Relaxed structures from a DFT study of N on O's site in amorphous In-Ga-Zn oxide (In:Ga:Zn = 2:3:1)

They can include metastable forms and reference structures, such as a clean host or a free molecule. Learned potentials proposed many of the starting structures, and made any amorphous part.

A periodic cell (Ga36In24NO101Zn12, charge +1), relaxed in r2SCAN:
174
Lattice="12.9229 0 0 0 12.9229 0 0 0 12.9229" pbc="T T T"
O 3.52 2.285 0.069
Zn 12.626 3.51 0.082
O 7.484 8.434 0.077
Ga 2.922 4.047 0.207
Zn 6.056 4.497 0.536
O 1.847 7.662 0.559
O 8.743 2.617 0.745
Zn 1.224 11.303 0.657
Ga 9.522 4.273 0.837
O 8.1 5.513 0.802
O 1.306 4.422 1.001
Ga 12.037 8.903 0.957
O 6.294 1.166 1.076
O 5.703 10.979 1.066
Zn 10.16 11.489 1.075
O 3.733 12.624 1.101
Ga 2.882 9.075 1.179
O 10.329 9.59 1.193
Ga 2.613 1.102 1.301
O 4.541 8.437 1.264
Ga 7.016 12.315 1.275
O 1.037 0.162 1.412
O 4.068 4.884 1.392
Ga 12.195 0.597 1.475
Zn 4.775 6.634 1.46
O 8.81 12.828 1.626
O 12.323 2.388 1.71
In 6.451 9.143 1.809
Ga 7.386 2.379 1.932
In 0.932 6.401 1.949
O 11.978 7.322 1.86
O 0.079 10.205 1.855
O 6.32 3.817 2.291
O 2.604 2.401 2.596
O 2.831 10.309 2.555
O 11.268 12.318 2.592
O 9.814 4.383 2.702
Zn 7.761 5.889 2.748
O 6.335 7.189 2.702
O 8.14 10.074 2.672
Ga 1.187 3.633 2.916
O 12.632 4.864 2.906
Ga 9.614 9.059 2.909
In 4.468 11.584 2.891
Zn 11.395 3.184 3.158
In 4.226 3.719 3.17
O 6.505 12.38 3.173
In 11.007 6.145 3.319
O 9.241 7.267 3.371
In 9.542 0.272 3.574
O 1.812 7.355 3.629
Ga 12.335 10.765 3.551
O 7.947 1.878 3.65
O 2.442 4.62 3.906
O 5.678 9.877 3.879
Zn 2.387 9.383 4.132
O 10.811 9.814 4.13
O 4.189 0.319 4.244
O 0.248 2.759 4.335
Zn 7.341 10.864 4.28
O 4.719 5.825 4.431
In 6.16 1.022 4.508
O 10.552 1.9 4.465
In 5.526 7.899 4.549
O 7.497 5.146 4.635
Ga 2.916 6.274 4.68
O 12.74 12.182 4.734
O 5.366 2.988 4.774
In 8.906 3.401 4.767
O 0.563 9.739 4.795
O 11.942 6.571 5.096
O 8.644 12.124 5.083
O 3.625 8.28 5.294
Ga 5.866 4.66 5.392
O 10.008 5.044 5.375
In 12.412 1.17 5.534
N 12.864 3.397 5.69
In 8.614 6.684 5.661
In 0.51 7.775 5.736
O 8.657 8.783 5.679
O 2.818 10.892 5.749
Ga 1.069 11.432 5.923
In 3.356 0.913 5.985
Ga 11.733 4.961 6.143
O 2.094 6.165 6.323
In 10.541 9.488 6.278
O 1.379 0.455 6.447
O 6.528 7.549 6.37
O 6.319 0.532 6.527
O 3.282 2.86 6.732
O 8.054 3.108 6.715
Ga 3.364 9.424 6.784
In 1.585 4.102 6.852
Ga 8.588 12.086 6.921
O 7.107 10.882 7.029
O 5.514 4.992 7.125
O 12.044 8.453 7.182
Ga 7.482 9.037 7.283
O 11.575 0.919 7.442
O 1.764 8.601 7.372
O 10.185 11.25 7.438
O 12.829 5.604 7.514
O 0.111 11.018 7.47
O 10.868 3.812 7.575
Ga 5.509 11.866 7.632
Ga 7.13 1.745 7.689
O 8.622 5.978 7.704
O 3.887 0.009 7.82
Ga 9.101 4.195 7.85
O 4.647 10.177 7.889
O 8.631 0.669 8.047
Ga 5.702 6.628 7.97
O 4.065 7.527 8.15
Ga 2.336 6.8 8.183
O 9.142 8.969 8.204
Ga 11.977 12.252 8.32
Zn 1.848 1.049 8.362
Ga 11.884 2.527 8.374
O 0.772 2.718 8.449
In 4.35 3.654 8.406
Ga 0.258 9.364 8.422
O 2.571 4.899 8.678
O 6.196 2.718 8.912
O 6.681 8.037 8.888
Ga 12.471 6.045 9.245
O 6.059 12.779 9.162
Ga 9.83 10.451 9.295
In 8.878 7.25 9.415
O 0.591 12.862 9.416
O 11.628 9.771 9.544
Ga 9.655 0.829 9.607
O 3.288 2.081 9.588
O 8.986 3.751 9.643
O 1.009 7.188 9.56
In 4.818 8.992 9.643
Ga 4.314 0.484 9.725
O 5.365 5.378 9.66
O 1.5 9.808 9.826
O 10.782 12.277 9.784
O 10.955 6.877 9.909
O 8.201 11.155 9.901
O 11.089 2.004 10.012
In 1.566 3.595 10.254
In 7.046 4.125 10.309
O 12.535 4.529 10.257
Ga 1.531 11.528 10.431
O 3.267 12.094 10.568
Zn 10.675 3.977 10.696
Ga 7.152 12.598 10.697
Ga 11.242 8.486 10.811
O 8.417 1.06 10.925
O 8 6.03 10.868
O 3.65 7.713 10.891
O 9.438 8.918 10.88
Ga 4.342 6.025 11.082
O 5.637 10.207 11.081
In 12.424 0.648 11.227
In 1.662 8.341 11.383
O 5.39 0.359 11.461
O 2.988 4.791 11.469
In 7.702 9.926 11.587
O 0.664 2.356 11.753
O 0.463 11.841 11.871
O 6.083 3.318 11.965
O 12.501 8.558 12.116
In 4.355 11.414 12.31
Ga 7.446 6.726 12.44
O 7.704 11.869 12.432
O 5.621 6.175 12.492
Ga 5.269 1.785 12.568
O 10.885 4.286 12.592
O 2.588 10.142 12.6
Zn 9.19 0.949 12.736
O 11.069 0.283 12.889

A periodic cell (Ga36In24NO101Zn12, charge +1), relaxed in HSE06:
174
Lattice="12.9229 0 0 0 12.9229 0 0 0 12.9229" pbc="T T T"
O 3.536 2.288 0.078
Zn 12.627 3.549 0.112
O 7.402 8.4 0.102
Ga 2.925 4.043 0.215
Zn 6.052 4.476 0.53
O 1.798 7.711 0.535
Zn 1.247 11.327 0.665
O 8.75 2.63 0.783
O 8.077 5.508 0.822
Ga 9.511 4.289 0.862
Ga 12.046 8.912 0.936
O 6.327 1.135 1.029
O 1.319 4.449 1.012
O 5.683 10.979 1.072
Zn 10.193 11.52 1.061
O 3.73 12.625 1.085
Ga 2.872 9.089 1.165
O 10.346 9.619 1.171
Ga 2.626 1.111 1.298
O 4.507 8.419 1.288
Ga 7.026 12.291 1.26
O 1.048 0.186 1.416
O 4.051 4.884 1.408
Ga 12.214 0.624 1.487
Zn 4.788 6.623 1.473
O 8.819 12.831 1.615
O 12.349 2.409 1.728
In 6.407 9.138 1.808
O 0.068 10.228 1.842
Ga 7.372 2.345 1.931
In 0.943 6.421 1.931
O 11.998 7.339 1.853
O 6.251 3.733 2.264
O 2.602 2.407 2.593
O 8.116 10.054 2.632
O 2.831 10.317 2.554
O 11.276 12.354 2.592
O 9.844 4.414 2.714
O 6.317 7.208 2.736
Zn 7.806 5.995 2.752
Ga 1.196 3.65 2.93
O 12.655 4.888 2.907
Ga 9.613 9.079 2.858
In 4.466 11.597 2.866
Zn 11.41 3.21 3.166
In 4.224 3.697 3.168
O 6.491 12.409 3.152
In 11.037 6.177 3.316
O 9.283 7.293 3.329
Ga 12.334 10.776 3.541
In 9.542 0.293 3.56
O 1.868 7.346 3.575
O 7.952 1.891 3.655
O 2.462 4.588 3.946
O 5.66 9.886 3.867
Zn 2.381 9.379 4.129
O 10.798 9.836 4.095
Zn 7.326 10.879 4.216
O 4.214 0.304 4.27
O 0.249 2.789 4.365
O 4.714 5.849 4.446
In 6.171 1.028 4.526
O 10.559 1.909 4.454
O 7.504 5.154 4.622
In 5.502 7.925 4.57
In 8.92 3.425 4.75
Ga 2.908 6.269 4.671
O 12.743 12.191 4.736
O 5.371 2.992 4.781
O 0.55 9.732 4.795
O 8.663 12.087 5.017
O 11.981 6.568 5.084
O 3.607 8.304 5.316
Ga 5.863 4.676 5.372
O 10.019 5.061 5.385
In 12.416 1.184 5.53
N 12.877 3.413 5.693
In 8.603 6.649 5.707
O 8.669 8.715 5.712
In 0.488 7.79 5.784
O 2.779 10.89 5.798
Ga 1.037 11.417 5.935
In 3.325 0.858 5.978
Ga 11.752 4.976 6.143
In 10.503 9.54 6.214
O 2.089 6.175 6.316
O 6.509 7.54 6.37
O 1.368 0.448 6.481
O 6.562 0.485 6.496
O 3.247 2.801 6.75
O 8.11 3.131 6.703
In 1.602 4.108 6.831
Ga 3.322 9.413 6.817
Ga 8.468 12.153 6.848
O 7.071 10.835 7.013
O 5.507 4.973 7.113
O 11.991 8.52 7.154
Ga 7.483 9.001 7.299
O 10.055 11.255 7.348
O 11.612 0.982 7.44
O 1.711 8.601 7.407
O 12.841 5.654 7.504
O 0.061 11.049 7.487
O 10.893 3.864 7.602
Ga 7.203 1.778 7.67
O 8.607 5.968 7.73
Ga 5.528 11.775 7.672
O 4.029 0.008 7.75
Ga 9.122 4.204 7.865
O 4.598 10.139 7.943
Ga 5.662 6.609 7.959
O 8.665 0.682 8.065
Ga 2.311 6.785 8.19
O 4.033 7.504 8.158
O 9.093 8.957 8.267
Ga 12.083 12.372 8.348
Zn 1.885 1.138 8.374
Ga 11.899 2.582 8.399
In 4.352 3.621 8.384
Ga 0.169 9.399 8.436
O 0.781 2.766 8.466
O 2.576 4.878 8.658
O 6.207 2.7 8.874
O 6.643 7.99 8.887
Ga 9.84 10.534 9.143
Ga 12.451 6.054 9.235
O 6.1 12.689 9.188
In 8.844 7.222 9.447
O 0.651 12.916 9.439
Ga 9.684 0.829 9.61
O 3.337 2.031 9.559
O 8.972 3.717 9.641
O 1.022 7.137 9.594
O 11.517 9.739 9.562
Ga 4.366 0.446 9.702
O 5.332 5.339 9.655
In 4.828 8.952 9.668
O 10.816 12.284 9.704
O 1.392 9.819 9.849
O 10.938 6.858 9.881
O 11.117 2 10.024
O 8.283 11.105 9.966
O 12.501 4.527 10.226
In 1.544 3.67 10.251
In 7.024 4.1 10.293
Ga 1.557 11.537 10.441
O 3.308 12.043 10.518
Zn 10.649 3.99 10.713
Ga 7.195 12.541 10.719
Ga 11.143 8.455 10.832
O 8.46 1.001 10.947
O 7.955 5.965 10.873
O 3.631 7.701 10.894
Ga 4.333 6.014 11.08
O 9.33 8.625 11.058
O 5.665 10.166 11.087
In 12.487 0.715 11.255
In 1.626 8.333 11.367
O 5.398 0.339 11.45
O 2.976 4.784 11.475
In 7.732 9.864 11.604
O 0.687 2.426 11.757
O 0.51 11.91 11.875
O 6.095 3.292 11.956
O 12.457 8.562 12.089
In 4.381 11.398 12.29
Ga 7.437 6.708 12.433
O 7.698 11.8 12.442
O 5.605 6.151 12.493
Ga 5.275 1.765 12.553
O 10.868 4.288 12.61
O 2.601 10.163 12.589
Zn 9.221 0.988 12.755
O 11.11 0.328 12.886

A periodic cell (Ga36In24NO101Zn12, net moment 1 μB), relaxed in r2SCAN:
174
Lattice="12.9229 0 0 0 12.9229 0 0 0 12.9229" pbc="T T T"
Zn 12.544 3.464 0.028
O 3.572 2.325 0.078
O 7.425 8.42 0.129
Ga 2.866 4.055 0.23
Zn 6.218 4.513 0.467
O 1.758 7.753 0.548
O 1.148 4.536 0.59
O 8.647 2.704 0.684
Zn 1.21 11.328 0.657
Ga 9.521 4.306 0.805
O 8.079 5.546 0.813
Zn 10.419 11.569 0.903
Ga 12.153 8.821 1.001
O 6.311 1.134 1.067
O 5.71 10.979 1.103
O 3.769 12.625 1.129
O 4.541 8.414 1.175
Ga 2.892 9.083 1.158
O 10.463 9.615 1.187
O 1.116 0.263 1.271
Ga 2.716 1.148 1.303
O 11.659 2.206 1.272
Ga 7.074 12.292 1.291
Zn 4.747 6.611 1.48
O 3.714 5.042 1.566
O 8.864 12.812 1.613
In 1.058 6.209 1.822
O 12.108 7.184 1.847
In 6.4 9.125 1.825
Ga 7.348 2.38 1.92
O 0.166 10.167 1.905
Ga 12.514 0.795 2.055
O 6.169 3.77 2.185
O 2.645 2.553 2.507
O 8.125 10.028 2.627
O 2.872 10.247 2.606
O 11.379 12.333 2.581
O 9.873 4.441 2.655
Zn 7.84 6.069 2.728
O 6.279 7.19 2.755
Ga 9.645 9.086 2.805
Zn 11.391 3.112 2.943
In 4.491 11.563 2.895
O 12.792 4.556 2.966
In 4.243 3.776 3.192
O 6.535 12.386 3.188
In 11.108 6.099 3.318
O 9.345 7.293 3.329
Ga 1.21 3.355 3.445
O 2.081 7.151 3.397
In 9.578 0.288 3.52
O 0.25 1.768 3.558
O 7.957 1.943 3.618
Ga 12.343 10.763 3.561
O 5.674 9.877 3.902
Zn 2.259 9.134 4.002
O 10.827 9.788 4.072
O 4.212 0.325 4.216
Zn 7.372 10.842 4.238
O 10.543 1.974 4.401
O 2.468 4.328 4.409
In 6.182 1.053 4.499
O 4.692 5.801 4.46
O 7.54 5.191 4.579
In 5.443 7.92 4.593
In 8.99 3.481 4.698
Ga 2.885 6.201 4.74
O 5.426 3.018 4.762
O 0.597 9.678 4.845
O 12.605 12.123 4.847
O 12.274 6.447 4.935
O 8.734 12.046 4.997
O 10.096 5.174 5.326
O 3.528 8.325 5.335
Ga 5.933 4.675 5.381
In 12.454 1.314 5.499
In 8.618 6.731 5.647
N 12.899 3.504 5.725
O 8.6 8.811 5.674
O 2.781 11.054 5.922
In 3.322 0.585 5.999
In 0.401 7.765 6.009
Ga 0.979 11.407 5.959
Ga 11.804 5.036 6.182
In 10.434 9.695 6.163
O 2.096 6.172 6.392
O 6.496 7.529 6.372
O 1.328 0.458 6.488
O 6.673 0.528 6.456
O 8.12 3.227 6.648
In 1.78 4.026 6.727
O 3.316 2.601 6.808
Ga 3.249 9.472 6.811
Ga 8.412 12.242 6.817
O 7.04 10.858 7.008
O 5.522 4.954 7.112
O 11.879 8.667 7.18
Ga 7.467 9.024 7.306
O 9.992 11.34 7.338
O 11.664 1.153 7.45
O 12.715 6.006 7.484
O 1.683 8.631 7.497
Ga 7.264 1.848 7.628
O 10.924 3.922 7.557
O 0.048 11.118 7.552
O 8.64 6.038 7.682
Ga 9.155 4.276 7.811
Ga 5.524 11.695 7.771
O 4.066 12.878 7.82
Ga 5.678 6.589 7.979
O 4.581 10.078 7.954
O 8.698 0.755 8.057
O 4.042 7.463 8.195
Ga 2.332 6.749 8.26
O 9.085 9.01 8.264
Ga 12.144 12.545 8.338
Zn 1.924 1.166 8.357
O 0.851 2.798 8.382
In 4.389 3.569 8.392
Ga 11.951 2.749 8.539
Ga 0.095 9.493 8.493
O 2.616 4.832 8.634
O 6.242 2.679 8.869
O 6.658 7.991 8.894
Ga 9.86 10.624 9.123
O 6.116 12.666 9.223
Ga 12.431 6.082 9.268
In 8.853 7.259 9.436
O 0.698 0.053 9.478
Ga 9.685 0.876 9.634
O 3.357 2.029 9.612
O 8.986 3.753 9.569
O 5.377 5.346 9.647
O 11.478 9.76 9.635
O 10.833 12.334 9.631
Ga 4.38 0.441 9.748
O 1.077 7.021 9.699
In 4.813 8.916 9.697
O 1.377 9.815 9.871
O 12.425 4.391 9.981
O 10.935 6.861 9.969
O 8.31 11.145 9.986
O 11.096 2.04 10.072
In 1.601 3.617 10.243
In 7.058 4.089 10.272
Ga 1.561 11.552 10.445
O 3.325 12.018 10.534
Zn 10.583 4.014 10.704
Ga 7.223 12.595 10.736
O 8.407 1.106 10.921
O 7.969 5.965 10.868
O 3.639 7.672 10.935
Ga 11.106 8.478 10.91
Ga 4.36 5.987 11.083
O 9.288 8.588 11.112
O 5.666 10.147 11.097
In 12.417 0.65 11.374
O 3.077 4.705 11.441
In 1.623 8.328 11.392
O 5.389 0.36 11.471
In 7.739 9.903 11.62
O 0.669 2.379 11.687
O 6.111 3.307 11.929
O 0.481 11.82 11.872
O 12.459 8.542 12.12
In 4.407 11.397 12.318
Ga 7.455 6.756 12.406
O 7.648 11.837 12.441
O 10.85 4.433 12.535
O 5.61 6.141 12.522
O 10.844 0.017 12.557
Ga 5.305 1.793 12.565
O 2.615 10.188 12.609
Zn 9.261 1.037 12.765

A periodic cell (Ga36In24NO101Zn12, net moment 1 μB), relaxed in HSE06:
174
Lattice="12.9229 0 0 0 12.9229 0 0 0 12.9229" pbc="T T T"
Zn 12.554 3.485 0.045
O 3.585 2.327 0.075
O 7.402 8.416 0.122
Ga 2.875 4.055 0.232
Zn 6.242 4.498 0.449
O 1.758 7.769 0.532
O 1.167 4.548 0.615
O 8.659 2.71 0.706
Zn 1.234 11.345 0.677
Ga 9.524 4.313 0.815
O 8.081 5.55 0.811
Zn 10.439 11.603 0.909
O 6.33 1.137 1.041
Ga 12.155 8.836 0.998
Ga 2.903 9.088 1.144
O 5.707 10.979 1.103
O 3.778 12.625 1.131
O 4.54 8.408 1.184
O 10.475 9.638 1.19
O 1.136 0.275 1.308
Ga 2.736 1.152 1.302
O 11.7 2.216 1.296
Ga 7.069 12.295 1.281
Zn 4.765 6.607 1.479
O 3.731 5.037 1.558
O 8.86 12.813 1.618
In 1.062 6.233 1.811
O 12.123 7.201 1.848
In 6.392 9.127 1.819
Ga 7.349 2.375 1.922
O 0.16 10.183 1.907
Ga 12.539 0.811 2.092
O 6.157 3.75 2.164
O 2.665 2.561 2.497
O 8.116 10.006 2.622
O 2.881 10.24 2.601
O 11.383 12.363 2.595
O 9.892 4.465 2.657
Zn 7.862 6.106 2.731
O 6.283 7.202 2.766
Ga 9.652 9.097 2.794
In 4.489 11.565 2.889
Zn 11.402 3.132 2.954
O 12.804 4.577 2.969
In 4.249 3.787 3.183
O 6.517 12.408 3.171
In 11.125 6.115 3.313
O 9.376 7.305 3.305
Ga 1.229 3.378 3.41
O 2.086 7.143 3.389
In 9.575 0.303 3.518
O 0.273 1.798 3.583
O 7.955 1.954 3.622
Ga 12.348 10.768 3.565
O 5.665 9.879 3.889
Zn 2.258 9.132 4.002
O 10.818 9.816 4.069
O 4.223 0.3 4.247
Zn 7.36 10.865 4.199
O 10.545 1.979 4.393
O 2.473 4.326 4.404
In 6.178 1.061 4.497
O 4.686 5.811 4.46
O 7.544 5.194 4.585
In 5.437 7.932 4.59
O 5.431 3.029 4.741
In 8.996 3.482 4.702
Ga 2.877 6.2 4.741
O 0.589 9.667 4.846
O 12.649 12.134 4.829
O 12.259 6.453 4.944
O 8.725 12.055 4.977
O 10.093 5.168 5.339
O 3.527 8.315 5.338
Ga 5.925 4.687 5.37
In 12.478 1.317 5.503
In 8.616 6.699 5.678
O 8.617 8.759 5.699
N 12.896 3.504 5.767
O 2.769 11.024 5.943
In 3.327 0.581 6.013
In 0.374 7.77 6.021
Ga 0.982 11.397 5.965
In 10.417 9.697 6.141
Ga 11.802 5.046 6.193
O 6.718 0.553 6.429
O 2.075 6.157 6.386
O 6.48 7.53 6.363
O 1.344 0.457 6.501
O 8.155 3.23 6.651
In 1.793 4.009 6.721
O 3.324 2.6 6.801
Ga 3.23 9.444 6.825
Ga 8.379 12.245 6.796
O 7.014 10.842 7.001
O 5.519 4.951 7.104
O 11.862 8.7 7.164
Ga 7.46 9.008 7.303
O 9.935 11.31 7.316
O 11.683 1.146 7.438
O 12.687 6.042 7.49
O 1.657 8.616 7.505
Ga 7.289 1.858 7.617
O 10.934 3.932 7.577
O 0.041 11.128 7.552
O 8.646 6.032 7.7
Ga 9.167 4.276 7.826
Ga 5.508 11.64 7.802
O 4.097 12.859 7.802
Ga 5.651 6.586 7.964
O 4.548 10.049 7.985
O 8.696 0.745 8.059
O 4.017 7.445 8.196
Ga 2.312 6.73 8.253
O 9.047 8.998 8.293
Zn 1.918 1.17 8.375
O 0.849 2.8 8.397
In 4.389 3.556 8.384
Ga 12.157 12.553 8.35
Ga 11.952 2.735 8.526
Ga 0.07 9.507 8.492
O 2.612 4.814 8.622
O 6.253 2.692 8.841
O 6.629 7.972 8.881
Ga 9.84 10.615 9.103
O 6.11 12.631 9.232
Ga 12.42 6.09 9.274
In 8.848 7.255 9.448
O 0.695 0.048 9.495
Ga 9.688 0.855 9.631
O 3.376 2.009 9.59
O 8.977 3.764 9.58
O 5.357 5.328 9.643
O 11.451 9.748 9.628
O 10.822 12.315 9.597
Ga 4.384 0.422 9.741
O 1.082 6.998 9.71
In 4.815 8.886 9.709
O 1.338 9.816 9.888
O 12.428 4.404 9.986
O 10.928 6.868 9.974
O 8.314 11.134 10.002
O 11.1 2.024 10.054
In 1.58 3.643 10.238
In 7.046 4.097 10.253
Ga 1.562 11.547 10.464
O 3.325 12.007 10.529
Zn 10.592 3.998 10.703
Ga 7.227 12.58 10.735
O 8.414 1.082 10.918
O 7.939 5.975 10.858
O 3.632 7.659 10.934
Ga 11.09 8.482 10.916
Ga 4.352 5.974 11.081
O 9.275 8.575 11.129
O 5.661 10.124 11.098
In 12.437 0.672 11.392
O 3.063 4.698 11.439
In 1.612 8.316 11.382
O 5.384 0.354 11.466
In 7.731 9.895 11.62
O 0.664 2.404 11.68
O 6.133 3.295 11.911
O 0.506 11.858 11.894
O 12.449 8.547 12.118
In 4.418 11.394 12.311
Ga 7.445 6.754 12.405
O 7.636 11.821 12.439
O 10.853 0.042 12.541
O 10.844 4.42 12.538
O 5.606 6.126 12.517
Ga 5.314 1.791 12.55
O 2.628 10.203 12.611
Zn 9.255 1.044 12.761

A periodic cell (Ga36In24NO101Zn12, charge -1), relaxed in r2SCAN:
174
Lattice="12.9229 0 0 0 12.9229 0 0 0 12.9229" pbc="T T T"
Zn 12.54 3.49 0.065
O 7.42 8.42 0.118
O 3.556 2.358 0.209
Ga 2.84 4.085 0.22
O 1.128 4.647 0.423
Zn 6.191 4.512 0.464
O 1.748 7.774 0.549
O 8.602 2.72 0.667
Zn 1.231 11.343 0.665
Ga 9.505 4.305 0.799
O 8.062 5.544 0.822
Zn 10.397 11.55 0.893
Ga 12.174 8.826 0.995
O 6.293 1.138 1.07
O 5.694 10.994 1.112
O 1.086 0.277 1.239
O 11.568 2.172 1.183
O 4.54 8.405 1.186
Ga 2.894 9.085 1.168
O 10.47 9.601 1.177
O 3.738 12.659 1.176
Ga 7.065 12.309 1.289
Ga 2.672 1.178 1.441
Zn 4.745 6.602 1.53
O 3.659 5.065 1.574
O 8.857 12.822 1.606
In 1.078 6.194 1.828
O 12.13 7.207 1.85
In 6.399 9.134 1.814
Ga 7.312 2.4 1.919
O 0.173 10.181 1.902
Ga 12.463 0.787 2.003
O 6.105 3.768 2.178
O 9.858 4.422 2.645
O 8.136 10.013 2.621
O 2.877 10.254 2.613
O 11.351 12.31 2.563
O 2.521 2.521 2.685
Zn 7.858 6.08 2.735
O 12.765 4.576 2.806
O 6.304 7.208 2.75
Ga 9.662 9.073 2.799
Zn 11.386 3.075 2.891
In 4.488 11.575 2.907
In 4.154 3.735 3.185
O 6.539 12.399 3.188
In 11.145 6.066 3.289
O 9.38 7.28 3.33
O 2.114 7.189 3.38
In 9.574 0.296 3.518
O 0.098 1.775 3.479
O 7.936 1.957 3.605
Ga 12.345 10.778 3.555
Ga 1.028 3.449 3.784
O 5.688 9.893 3.901
Zn 2.244 9.139 4.004
O 10.834 9.792 4.066
O 4.223 0.32 4.242
Zn 7.385 10.856 4.217
O 10.502 1.978 4.411
O 2.526 4.446 4.376
In 6.179 1.074 4.503
O 4.736 5.885 4.484
O 7.559 5.2 4.583
In 5.473 7.946 4.607
O 5.413 3.039 4.749
In 8.994 3.487 4.685
Ga 2.918 6.256 4.751
O 12.614 12.134 4.839
O 12.354 6.392 4.886
O 0.588 9.677 4.856
O 8.743 12.04 4.994
O 10.148 5.154 5.305
O 3.544 8.352 5.337
Ga 5.923 4.699 5.356
In 12.471 1.36 5.501
N 0.138 3.47 5.552
In 8.681 6.718 5.643
O 8.634 8.796 5.68
O 2.781 11.066 5.924
In 3.321 0.598 6.016
In 0.399 7.726 6.013
Ga 0.975 11.411 5.957
Ga 11.901 4.911 6.095
In 10.464 9.698 6.154
O 2.116 6.196 6.407
O 6.517 7.548 6.392
O 1.334 0.444 6.511
O 6.703 0.539 6.45
O 8.144 3.231 6.647
O 3.324 2.609 6.817
In 1.759 4.022 6.766
Ga 3.244 9.487 6.809
Ga 8.415 12.244 6.812
O 7.047 10.854 7.019
O 5.542 4.952 7.106
O 11.88 8.634 7.183
Ga 7.488 9.018 7.304
O 9.987 11.328 7.333
O 11.67 1.125 7.45
O 12.719 5.943 7.443
O 10.953 3.872 7.506
O 1.684 8.64 7.493
O 0.038 11.098 7.546
Ga 7.291 1.861 7.621
O 8.675 6.033 7.674
Ga 9.202 4.273 7.797
Ga 5.533 11.68 7.792
O 4.095 12.877 7.822
Ga 5.693 6.584 7.978
O 4.577 10.074 7.965
O 8.702 0.746 8.07
O 4.057 7.456 8.206
Ga 2.346 6.748 8.258
O 9.086 9.004 8.281
Ga 12.155 12.529 8.342
Zn 1.931 1.157 8.381
O 0.863 2.779 8.437
In 4.397 3.569 8.396
Ga 11.961 2.716 8.518
Ga 0.108 9.474 8.489
O 2.62 4.832 8.644
O 6.253 2.668 8.868
O 6.665 7.978 8.917
Ga 9.865 10.618 9.121
Ga 12.42 6.071 9.22
O 6.118 12.644 9.255
In 8.848 7.244 9.441
O 0.702 0.032 9.487
Ga 9.696 0.861 9.645
O 3.372 2.019 9.619
O 9.002 3.758 9.557
O 5.397 5.336 9.644
O 11.486 9.75 9.626
O 10.835 12.316 9.626
O 1.06 7.025 9.668
In 4.81 8.904 9.705
Ga 4.387 0.437 9.757
O 10.937 6.86 9.941
O 1.386 9.801 9.877
O 12.42 4.4 9.976
O 8.321 11.148 9.994
O 11.106 2.028 10.069
In 1.58 3.632 10.268
In 7.072 4.064 10.278
Ga 1.562 11.536 10.457
O 3.323 12.013 10.537
Zn 10.599 3.999 10.702
Ga 7.236 12.603 10.756
O 8.421 1.11 10.936
O 7.971 5.949 10.88
O 3.627 7.648 10.93
Ga 11.108 8.467 10.898
Ga 4.374 5.974 11.076
O 9.291 8.577 11.113
O 5.651 10.136 11.109
In 12.43 0.649 11.397
O 3.131 4.656 11.415
In 1.614 8.306 11.392
O 5.367 0.375 11.494
In 7.731 9.893 11.602
O 0.655 2.384 11.705
O 6.078 3.302 11.926
O 0.471 11.799 11.875
O 12.458 8.538 12.108
In 4.4 11.418 12.334
Ga 7.444 6.749 12.411
O 7.626 11.82 12.444
O 10.829 4.447 12.53
O 5.6 6.146 12.529
O 10.825 12.9 12.525
Ga 5.253 1.803 12.597
O 2.629 10.202 12.623
Zn 9.303 1.073 12.795
